Triclinic Zr2Ti2Fe2As3 from first principles

This crystal was built from Ti4Fe2As3 (Amm2; itself a constructed crystal) by replacing 50% of the Ti by Zr in an ordered pattern, then rearranging the Ti and Zr atoms into a pattern of space group P1.

Method
The geometry is from r2SCAN (our DFT code, 500 eV cutoff). Single-point runs followed with the hybrid HSE06 (our DFT code). Values from PBEsol (our DFT code) follow a separate relaxation.

Computing times, on virtual CPUs of a shared AMD EPYC server
Method | k-points | One run
r2SCAN (our DFT code) | 5×5×5 | 3 min on 2 CPUs
r2SCAN (GPAW) | 5×5×5 | not given
PBEsol (our DFT code) | 5×5×5 | 1.7 min on 4 CPUs
HLE17 (VASP) | 5×5×5 | not given
r2SCAN+rVV10 (our DFT code) | 5×5×5 | 2.1 min on 2 CPUs
HSE06 (our DFT code) | 5×5×5 | 3.4 min on 12 CPUs
One run is the wall time to compute the 18-atom cell from scratch, at fixed geometry with those k-points, plus any analysis of its bands, orbitals and charges, which differs between methods.

The properties listed below are for a state with no moment on Fe. HSE06 tends to make a metal's bands too wide and its moments too large, so a GGA is often nearer to measurement. The density of states is a broadened average over interpolated bands, and can be 20% or more from the value at the Fermi level itself.

Structure
The crystal is triclinic, P1 (No. 1), with a = 6.794 Å, b = 7.189 Å, c = 7.490 Å, α = 61.4°, β = 63.5°, γ = 90.0°. Its sites are Ti (0.000, 0.004, 0.994), (0.997, 0.497, 0.004), (0.647, 0.244, 0.995), (0.831, 0.209, 0.586); Zr (0.645, 0.761, 0.995), (0.864, 0.720, 0.558), (0.423, 0.777, 0.447), (0.416, 0.298, 0.403); Fe (0.415, 0.325, 0.756), (0.408, 0.916, 0.755), (0.160, 0.173, 0.246), (0.157, 0.583, 0.247); As (0.324, 0.964, 0.083), (0.407, 0.531, 0.928), (0.084, 0.925, 0.668), (0.077, 0.404, 0.674), (0.758, 0.573, 0.333), (0.756, 0.096, 0.328).

Stability
In r2SCAN another ordering, of space group Imm2, lies 113 meV/atom lower.

Properties
Formation energy (eV/atom): r2SCAN gives −0.689, PBEsol gives −0.825
Volume per atom (Å³): r2SCAN gives 15.36, PBEsol gives 15.00
Density of states within 0.4 eV of E_F (states/eV per atom): r2SCAN gives 0.60, HSE06 gives 0.35, PBEsol gives 0.67

It has no band gap in r2SCAN, and the states at the Fermi level are mainly Fe d and Ti d. It has none in HSE06 either.